Relaxed point defects in SeSBe2 (Pna21)

Each is one defect in a periodic cell, named by the atoms that it adds and removes. Nearby atoms may have rearranged, and its site needn't be the most stable one. Unless it was free, the lattice is the bulk crystal's, which may come from another functional.

P in place of one S atom (Be32PS15Se16, charge +3), loosely relaxed in r2SCAN:
64
Lattice="-6.1239 -7.0714 5.8315 6.1239 -7.0714 5.8315 -6.1239 7.0714 5.8315" pbc="T T T"
Se -0.536 -0.906 2.892
Be -0.303 -4.285 4.934
Be -3.357 -2.233 5.002
Be -3.511 0.908 4.978
Be -0.462 -0.872 5.101
Se -5.649 -6.273 5.838
Se 0.434 -6.145 5.817
Se 3.572 -4.384 5.85
S 0.483 -2.619 5.817
S -2.409 -0.678 5.791
Se -5.581 0.859 5.833
Se -2.577 2.696 5.841
S -5.647 4.412 5.822
Se -2.7 -4.519 5.899
P -4.54 -3.149 6.393
Be -2.649 -7.901 7.936
Be 3.522 -7.855 7.941
Be 0.451 -2.708 7.942
Be -2.529 -0.662 7.888
Be -5.67 4.355 7.93
Be -2.548 2.62 8.05
Be -5.591 -6.167 8.087
Be 0.546 -6.109 8.054
Be -2.45 -4.588 8.137
Be 3.58 -4.476 8.087
Be -5.566 0.923 8.061
Be -5.787 -2.846 8.315
Se -3.571 -2.603 8.448
Se -3.609 -9.716 8.74
Se 2.533 -9.712 8.741
Se -0.563 -7.935 8.737
S 2.536 -6.177 8.714
Se -6.663 -0.919 8.714
Se -0.534 -0.889 8.746
S -3.577 0.917 8.744
S -6.626 2.636 8.723
S -3.59 -6.193 8.763
S -6.688 -4.53 8.84
S -0.488 -4.418 8.75
Be -0.701 -11.842 10.722
Be -0.832 -7.598 10.822
Be -9.732 0.707 10.818
Be -3.641 -9.645 10.94
Be -3.558 -6.218 10.874
Be -6.632 -4.389 10.947
Be -0.445 -4.338 10.867
Be -3.582 0.857 10.853
Be -9.779 -2.584 10.963
Be -0.612 -1.016 10.96
Be -6.736 -0.932 10.975
Be -3.68 -2.587 11.45
S -8.724 -0.898 11.65
S -2.623 -0.858 11.638
S -2.617 -7.946 11.669
Se -5.567 -6.156 11.687
Se -2.53 -4.407 11.654
S -5.696 -2.636 11.716
Be -2.633 -7.911 13.793
Be -5.551 -6.151 13.892
Be -2.504 -4.505 13.908
Be -5.707 -2.713 13.865
Se -3.612 -9.726 14.57
S -3.56 -6.194 14.572
S -6.644 -4.453 14.57

P in place of one S atom (Be32PS15Se16, charge +2, atomic moments summing to 0.7 μB), relaxed in r2SCAN:
64
Lattice="-6.1239 -7.0714 5.8315 6.1239 -7.0714 5.8315 -6.1239 7.0714 5.8315" pbc="T T T"
Be -2.462 2.624 2.367
Se -0.524 -0.897 2.913
Be -0.419 -4.354 5.014
Be -3.19 -2.606 4.995
Be -3.534 0.834 5.018
Be -0.526 -0.942 5.138
Se -5.561 -6.234 5.847
Se 0.589 -6.146 5.847
Se -2.516 -4.44 5.841
S 0.502 -2.656 5.835
S -2.565 -0.877 5.826
Se -5.608 0.818 5.835
S -5.612 4.401 5.842
Se -2.557 2.648 5.853
Be -2.611 -7.893 7.953
Be 3.532 -7.877 7.954
Be 0.465 -2.731 7.962
Be -2.603 -0.856 7.952
Be -5.654 4.345 7.958
Be -5.556 -6.141 8.102
Be 0.58 -6.114 8.084
Be -2.502 -4.473 8.083
Be -5.782 -2.76 8.068
Be -5.576 0.924 8.063
Be -2.517 2.595 8.066
Se 2.533 -9.72 8.733
Se -0.538 -7.937 8.729
S -3.553 -6.172 8.739
S 2.582 -6.169 8.732
Se -3.642 -2.656 8.711
Se -0.535 -0.903 8.746
S -3.552 0.872 8.731
S -6.612 2.64 8.737
Se -3.583 -9.725 8.764
S -0.497 -4.425 8.753
Se -6.678 -0.859 8.793
S -6.619 -4.478 8.864
Be -0.361 -11.652 10.643
Be -3.622 0.567 10.746
Be -3.547 -6.16 10.837
Be -0.709 -7.946 10.912
Be -6.594 -4.36 10.943
Be -0.462 -4.363 10.862
Be -9.625 0.803 10.853
Be -3.642 -9.552 10.973
Be -9.745 -2.576 10.993
Be -3.644 -2.596 10.955
Be -0.555 -0.986 10.956
Be -6.686 -0.931 11.005
S -2.65 -7.856 11.682
Se -5.596 -6.203 11.669
Se -2.531 -4.388 11.657
S -5.628 -2.636 11.679
S -8.682 -0.88 11.676
S -2.549 -0.895 11.658
Se -2.252 -11.169 11.791
P -0.198 -9.898 11.826
Be -2.62 -7.873 13.817
Be -5.681 -2.705 13.786
Be -5.541 -6.181 13.87
Be -2.489 -4.491 13.883
S -6.615 -4.468 14.478
Se -3.597 -9.708 14.606
S -3.56 -6.167 14.584

P in place of one S atom (Be80PS39Se40, charge -1), relaxed in r2SCAN:
160
Lattice="0 14.1429 0 6.1239 7.0714 -11.663 -12.2479 7.0714 -5.8315" pbc="T T T"
Be -2.606 13.327 -15.368
Be -5.67 18.498 -15.407
Be -2.611 20.378 -15.376
Be -5.668 25.572 -15.368
Be -5.568 15.101 -15.266
Be -2.502 16.748 -15.264
Be -5.568 22.147 -15.265
Be -2.499 23.799 -15.257
Se -3.587 11.487 -14.577
Se -6.649 13.263 -14.577
Se -0.525 13.263 -14.576
S -3.554 15.035 -14.579
S -6.62 16.784 -14.556
S -0.488 16.79 -14.577
Se -3.586 18.558 -14.554
Se -6.655 20.34 -14.555
Se -0.526 20.336 -14.574
S -3.554 22.099 -14.579
S -6.614 23.863 -14.578
S -0.488 23.863 -14.578
Be -0.461 9.785 -12.452
Be -3.524 14.967 -12.458
Be -6.588 16.851 -12.455
Be -0.464 16.854 -12.453
Be -3.524 22.035 -12.458
Be -6.584 23.926 -12.456
Be 2.598 14.961 -12.447
Be 2.599 22.043 -12.446
Be -3.631 11.551 -12.344
Be 2.511 11.551 -12.33
Be -6.69 13.199 -12.346
Be -0.567 13.196 -12.341
Be -3.627 18.623 -12.345
Be 2.498 18.622 -12.338
Be -6.694 20.275 -12.346
Be -0.569 20.271 -12.341
Se -2.539 9.728 -11.66
Se 3.574 9.712 -11.663
S -5.636 11.496 -11.66
S 0.488 11.494 -11.663
S -8.694 13.256 -11.668
S -2.576 13.254 -11.663
S 3.533 13.269 -11.665
Se -5.597 15.019 -11.657
Se 0.516 15.024 -11.661
Se -8.664 16.797 -11.656
Se -2.538 16.797 -11.658
Se 3.586 16.8 -11.659
S -5.638 18.566 -11.658
S 0.486 18.566 -11.665
S -8.7 20.328 -11.658
S -2.574 20.328 -11.659
S 3.55 20.324 -11.663
Se -5.597 22.097 -11.658
Se 0.516 22.092 -11.66
Se -8.659 23.87 -11.665
Be 3.522 6.247 -9.538
Be -5.666 11.43 -9.533
Be 0.47 11.43 -9.539
Be -8.731 13.311 -9.538
Be -2.601 13.32 -9.538
Be 3.533 13.323 -9.546
Be -5.668 18.502 -9.539
Be 0.459 18.501 -9.539
Be -8.733 20.397 -9.534
Be -2.603 20.391 -9.538
Be 0.567 8.014 -9.427
Be -8.625 9.671 -9.426
Be -2.494 9.662 -9.427
Be 3.64 9.658 -9.435
Be -5.56 15.085 -9.426
Be 0.567 15.089 -9.427
Be -8.627 16.727 -9.422
Be -2.496 16.733 -9.427
Be 3.628 16.733 -9.425
Be -5.559 22.162 -9.427
Se -9.7 11.488 -8.76
S -3.55 7.959 -8.747
S 2.57 7.956 -8.748
S -6.611 9.718 -8.746
S -0.488 9.72 -8.749
Se -3.585 11.487 -8.743
Se 2.543 11.486 -8.747
Se -6.647 13.265 -8.744
Se -0.525 13.262 -8.748
S -9.678 15.027 -8.743
S -3.55 15.031 -8.747
S 2.569 15.033 -8.747
S -6.615 16.79 -8.744
S -0.491 16.791 -8.749
Se -9.712 18.559 -8.74
Se -3.589 18.558 -8.743
Se 2.533 18.558 -8.748
Se -6.651 20.337 -8.741
Se -0.527 20.333 -8.747
S -9.678 22.106 -8.745
Be -9.655 7.908 -6.609
Be -3.517 7.891 -6.621
Be 2.603 7.893 -6.625
Be -6.589 9.779 -6.614
Be -0.455 9.782 -6.622
Be -9.654 14.951 -6.608
Be -3.517 14.97 -6.621
Be 2.604 14.966 -6.624
Be -6.584 16.856 -6.617
Be -0.454 16.859 -6.621
Be 2.497 4.48 -6.511
Be -0.56 6.122 -6.51
Be -9.789 11.557 -6.5
Be -3.627 11.552 -6.506
Be 2.5 11.552 -6.514
Be -6.693 13.203 -6.503
Be -0.562 13.199 -6.511
Be -9.75 18.624 -6.503
Be -3.624 18.623 -6.509
Be -6.69 20.27 -6.505
S 0.494 4.424 -5.834
S -2.568 6.183 -5.837
Se -11.732 7.935 -5.829
Se -5.589 7.947 -5.829
Se 0.527 7.95 -5.834
Se -8.644 9.726 -5.83
Se -2.532 9.726 -5.828
P -11.759 11.496 -5.831
S -5.63 11.495 -5.829
S 0.491 11.494 -5.834
S -8.674 13.259 -5.83
S -2.569 13.257 -5.831
Se -11.73 15.038 -5.831
Se -5.589 15.026 -5.828
Se 0.526 15.022 -5.834
Se -8.659 16.798 -5.827
Se -2.531 16.799 -5.834
S -11.757 18.566 -5.828
S -5.63 18.566 -5.83
S -8.694 20.329 -5.829
Be -5.655 4.359 -3.701
Be 0.46 4.358 -3.691
Be -2.59 6.25 -3.707
Be -5.666 11.431 -3.703
Be 0.457 11.43 -3.704
Be -2.6 13.321 -3.702
Be -5.556 8.018 -3.593
Be 0.559 8.009 -3.593
Be -2.495 9.661 -3.589
Be -5.556 15.085 -3.592
Be 0.559 15.094 -3.594
Be -2.485 16.732 -3.594
S -0.494 2.638 -2.934
Se -3.581 4.415 -2.912
Se -0.529 6.201 -2.928
S -3.552 7.959 -2.915
S -0.489 9.722 -2.915
Se -3.587 11.488 -2.912
Se -0.525 13.262 -2.913
S -3.552 15.031 -2.915
Be -0.441 2.744 -0.786
Be -0.449 9.781 -0.782
Be -0.553 6.093 -0.668
Be -0.556 13.2 -0.669

P in place of one S atom (Be80PS39Se40, charge +1), relaxed in r2SCAN:
160
Lattice="0 14.1429 0 6.1239 7.0714 -11.663 -12.2479 7.0714 -5.8315" pbc="T T T"
Be -2.593 13.312 -15.363
Be -5.659 25.552 -15.365
Be -5.778 18.461 -15.284
Be -2.621 20.378 -15.344
Be -5.57 22.14 -15.25
Be -2.504 23.796 -15.257
Be -5.55 15.068 -15.227
Be -2.512 16.746 -15.229
Se -3.581 11.482 -14.577
Se -6.641 13.248 -14.572
Se -0.519 13.265 -14.572
S -3.544 15.027 -14.575
S -0.503 16.804 -14.58
Se -3.64 18.558 -14.602
Se -0.534 20.337 -14.573
S -3.557 22.095 -14.578
S -6.616 23.854 -14.576
S -0.489 23.869 -14.586
S -6.602 16.737 -14.463
Se -6.68 20.35 -14.529
Be 2.507 21.784 -12.581
Be -0.45 9.817 -12.473
Be 2.53 15.065 -12.466
Be -0.487 16.884 -12.453
Be -3.515 22.044 -12.452
Be -6.576 23.925 -12.451
Be -3.516 14.969 -12.445
Be -6.576 16.839 -12.371
Be -3.62 11.554 -12.342
Be 2.498 11.697 -12.346
Be -6.679 13.193 -12.332
Be -0.563 13.212 -12.34
Be -3.645 18.633 -12.346
Be 2.493 18.623 -12.347
Be -6.7 20.282 -12.312
Be -0.564 20.28 -12.343
Se -2.516 9.732 -11.663
S -5.627 11.491 -11.658
S 0.516 11.504 -11.659
S -8.691 13.263 -11.667
S -2.566 13.257 -11.663
S 3.443 13.409 -11.655
Se 0.477 15.064 -11.662
Se -2.553 16.819 -11.664
Se 3.585 16.837 -11.659
S 0.49 18.591 -11.665
S -2.565 20.335 -11.669
S 3.586 20.335 -11.659
Se -5.589 22.099 -11.653
Se 0.589 22.147 -11.658
Se -8.659 23.876 -11.663
Se -5.586 15.007 -11.63
Se -8.666 16.802 -11.634
S -5.638 18.576 -11.64
S -8.702 20.338 -11.645
Se 3.915 10.095 -11.537
P 5.979 11.325 -11.544
Be -8.715 13.341 -9.551
Be 3.532 6.263 -9.513
Be -5.655 11.427 -9.537
Be 0.467 11.438 -9.529
Be -2.6 13.324 -9.539
Be 3.5 13.37 -9.517
Be -5.658 18.508 -9.523
Be 0.459 18.515 -9.535
Be -8.716 20.377 -9.533
Be -2.6 20.399 -9.539
Be 0.582 8.031 -9.401
Be -8.607 9.637 -9.445
Be -2.491 9.665 -9.427
Be -5.55 15.087 -9.409
Be 0.553 15.107 -9.426
Be -8.619 16.729 -9.41
Be -2.501 16.745 -9.426
Be 3.625 16.751 -9.421
Be -5.552 22.157 -9.425
Be 3.678 9.715 -9.306
S -3.547 7.966 -8.751
S 2.594 7.99 -8.761
Se -9.709 11.482 -8.766
Se -0.524 13.267 -8.753
Se -0.519 20.351 -8.751
S -9.67 22.089 -8.757
S -6.612 9.719 -8.745
S -0.483 9.728 -8.749
Se -3.582 11.49 -8.747
Se 2.536 11.52 -8.715
Se -6.647 13.261 -8.739
S -9.686 15.022 -8.749
S -3.546 15.035 -8.743
S 2.555 15.065 -8.739
S -6.609 16.792 -8.739
S -0.496 16.809 -8.748
Se -9.707 18.551 -8.738
Se -3.581 18.567 -8.743
Se 2.536 18.58 -8.743
Se -6.646 20.337 -8.736
Be -9.327 11.522 -6.661
Be -9.623 7.836 -6.644
Be -3.516 7.896 -6.629
Be 2.61 7.907 -6.617
Be -6.553 9.765 -6.627
Be -0.456 9.786 -6.621
Be -9.675 14.959 -6.637
Be -3.512 14.968 -6.626
Be 2.603 14.971 -6.623
Be -6.585 16.854 -6.62
Be -0.458 16.861 -6.626
Be 2.5 4.489 -6.511
Be -0.564 6.134 -6.514
Be -3.622 11.547 -6.516
Be 2.498 11.565 -6.483
Be -6.655 13.202 -6.514
Be -0.56 13.188 -6.524
Be -9.743 18.601 -6.509
Be -3.627 18.628 -6.515
Be -6.676 20.259 -6.509
Se 0.526 15.014 -5.858
S 0.493 4.43 -5.831
S -2.573 6.187 -5.839
Se -11.683 7.849 -5.823
Se -5.592 7.945 -5.83
Se 0.53 7.952 -5.838
Se -8.659 9.682 -5.818
Se -2.534 9.727 -5.832
S -5.635 11.49 -5.832
S 0.491 11.492 -5.828
S -8.693 13.256 -5.824
S -2.568 13.254 -5.843
Se -11.743 14.958 -5.828
Se -5.592 15.021 -5.828
Se -8.665 16.771 -5.827
Se -2.536 16.803 -5.826
S -11.748 18.518 -5.829
S -5.628 18.56 -5.827
S -8.676 20.3 -5.827
Be -5.659 4.365 -3.706
Be 0.428 4.372 -3.714
Be -2.611 6.268 -3.721
Be -5.668 11.433 -3.705
Be 0.468 11.409 -3.708
Be -2.585 13.296 -3.732
Be 0.587 15.036 -3.654
Be -5.57 8.025 -3.598
Be 0.555 8.014 -3.606
Be -2.496 9.663 -3.602
Be -5.582 15.09 -3.604
Be -2.492 16.75 -3.605
S -0.466 2.596 -3.007
Se -3.576 4.424 -2.904
Se -0.548 6.199 -2.927
S -3.57 7.979 -2.924
S -0.493 9.71 -2.914
Se -3.589 11.492 -2.917
Se -0.52 13.242 -2.926
S -3.545 15.024 -2.937
Be -0.246 2.507 -0.982
Be -0.46 9.745 -0.79
Be -0.725 6.14 -0.699
Be -0.529 13.134 -0.703

P in place of one S atom (Be80PS39Se40, atomic moments summing to 0.6 μB), relaxed in r2SCAN:
160
Lattice="0 14.1429 0 6.1239 7.0714 -11.663 -12.2479 7.0714 -5.8315" pbc="T T T"
Be -2.609 13.328 -15.368
Be -2.597 20.384 -15.364
Be -5.662 25.573 -15.365
Be -2.495 16.745 -15.252
Be -5.649 18.492 -15.335
Be -2.501 23.803 -15.255
Be -5.562 15.106 -15.249
Be -5.557 22.14 -15.247
Se -3.587 11.489 -14.575
Se -6.645 13.266 -14.581
Se -0.531 13.265 -14.576
S -3.553 15.038 -14.576
S -0.484 16.791 -14.574
Se -6.653 20.334 -14.555
Se -0.519 20.335 -14.57
S -3.549 22.098 -14.576
S -6.607 23.857 -14.583
S -0.494 23.862 -14.578
S -6.623 16.786 -14.548
Se -3.568 18.561 -14.538
Be -0.47 9.781 -12.453
Be -3.523 14.969 -12.451
Be 2.589 14.966 -12.458
Be -0.46 16.856 -12.45
Be -3.522 22.034 -12.45
Be 2.583 22.032 -12.455
Be -6.579 23.924 -12.455
Be -6.589 16.852 -12.438
Be 2.469 11.543 -12.347
Be -3.63 11.552 -12.34
Be -6.686 13.2 -12.344
Be -0.575 13.196 -12.342
Be -3.62 18.624 -12.326
Be 2.496 18.622 -12.342
Be -6.692 20.27 -12.33
Be -0.568 20.268 -12.338
Se -2.543 9.727 -11.658
Se 3.549 9.719 -11.661
S -5.635 11.495 -11.663
S 0.474 11.493 -11.661
S 3.527 13.244 -11.663
S -8.691 13.257 -11.67
S -2.577 13.255 -11.662
Se -5.596 15.021 -11.654
Se 0.52 15.018 -11.659
Se -8.667 16.799 -11.653
Se -2.533 16.796 -11.653
Se 3.591 16.79 -11.662
S -5.635 18.565 -11.651
S 0.491 18.565 -11.661
S -8.7 20.327 -11.656
S -2.571 20.329 -11.653
S 3.55 20.327 -11.663
Se -5.597 22.094 -11.655
Se 0.514 22.092 -11.657
Se -8.656 23.869 -11.667
Be 3.524 6.248 -9.537
Be -5.662 11.432 -9.536
Be 0.458 11.429 -9.534
Be -8.718 13.318 -9.547
Be -2.603 13.321 -9.537
Be 3.526 13.314 -9.53
Be -5.667 18.503 -9.532
Be 0.46 18.5 -9.536
Be -8.73 20.397 -9.532
Be -2.603 20.392 -9.533
Be 0.564 8.014 -9.424
Be -8.615 9.668 -9.432
Be -2.497 9.662 -9.424
Be 3.631 9.661 -9.421
Be -5.557 15.088 -9.423
Be 0.566 15.085 -9.424
Be -8.621 16.735 -9.422
Be -2.495 16.732 -9.423
Be 3.632 16.729 -9.425
Be -5.558 22.161 -9.423
Se -9.693 11.493 -8.765
S -3.551 7.96 -8.745
S 2.572 7.957 -8.748
S -6.609 9.721 -8.745
S -0.491 9.718 -8.745
Se -3.584 11.488 -8.745
Se 2.536 11.485 -8.743
Se -6.642 13.266 -8.745
Se -0.527 13.263 -8.744
S -9.671 15.029 -8.747
S -3.55 15.031 -8.746
S 2.574 15.029 -8.748
S -6.614 16.792 -8.741
S -0.488 16.789 -8.747
Se -9.711 18.561 -8.739
Se -3.588 18.558 -8.743
Se 2.539 18.556 -8.75
Se -6.652 20.339 -8.74
Se -0.526 20.333 -8.743
S -9.678 22.111 -8.746
Be -9.651 7.922 -6.619
Be -3.521 7.896 -6.623
Be 2.605 7.894 -6.623
Be -6.575 9.791 -6.62
Be -0.458 9.783 -6.62
Be -9.633 14.954 -6.622
Be -3.518 14.969 -6.623
Be 2.605 14.965 -6.622
Be -6.586 16.857 -6.618
Be -0.456 16.857 -6.623
Be 2.502 4.481 -6.515
Be -0.564 6.124 -6.511
Be -9.719 11.593 -6.526
Be -3.622 11.554 -6.51
Be 2.496 11.552 -6.506
Be -6.669 13.208 -6.507
Be -0.564 13.198 -6.509
Be -9.752 18.629 -6.508
Be -3.633 18.624 -6.514
Be -6.697 20.277 -6.508
S 0.496 4.422 -5.836
S -2.575 6.183 -5.838
Se 0.527 7.95 -5.828
Se -11.732 8.008 -5.826
Se -5.597 7.953 -5.827
Se -8.644 9.737 -5.826
Se -2.534 9.726 -5.828
P -11.682 11.458 -5.78
S -5.622 11.498 -5.828
S 0.489 11.494 -5.827
S -8.654 13.272 -5.828
S -2.569 13.258 -5.831
Se -11.718 14.966 -5.824
Se -5.588 15.032 -5.827
Se 0.527 15.023 -5.83
Se -8.668 16.8 -5.827
Se -2.537 16.802 -5.84
S -11.759 18.567 -5.829
S -5.641 18.572 -5.831
S -8.709 20.34 -5.831
Be 0.476 4.35 -3.713
Be -5.673 4.359 -3.707
Be -2.615 6.243 -3.718
Be -5.661 11.431 -3.702
Be 0.463 11.43 -3.701
Be -2.602 13.32 -3.706
Be -5.562 8.016 -3.594
Be 0.574 8.016 -3.597
Be -2.495 9.659 -3.595
Be -5.56 15.087 -3.593
Be 0.565 15.089 -3.597
Be -2.506 16.731 -3.612
S -0.508 2.648 -2.945
Se -3.596 4.412 -2.919
Se -0.534 6.187 -2.937
S -3.552 7.957 -2.918
S -0.487 9.715 -2.91
Se -3.581 11.484 -2.911
Se -0.525 13.265 -2.908
S -3.554 15.029 -2.918
Be -0.547 2.765 -0.843
Be -0.465 9.774 -0.792
Be -0.644 6.126 -0.744
Be -0.574 13.212 -0.681
